Relaxed surfaces of SrAg (P63/mmc)

Miller indices refer to the conventional cell with roughly a = 4.7 Å, c = 15.4 Å. A slab's termination, or an adsorbate's site, needn't be the most stable one. Unless it was free, the lattice is the bulk crystal's, which may come from another functional.

A (0001) slab (4 Ag and 4 Sr atoms), relaxed in r2SCAN+rVV10:
8
Lattice="4.6859 0 0 -2.3429 4.0581 0 0 0 26.9207" pbc="T T F"
Sr 0 2.705 7.687
Ag 0 0 9.592
Ag 2.343 1.353 9.608
Sr 0 2.705 11.638
Sr 2.343 1.353 15.282
Ag 0 0 17.328
Ag 0 2.705 17.313
Sr 2.343 1.353 19.234
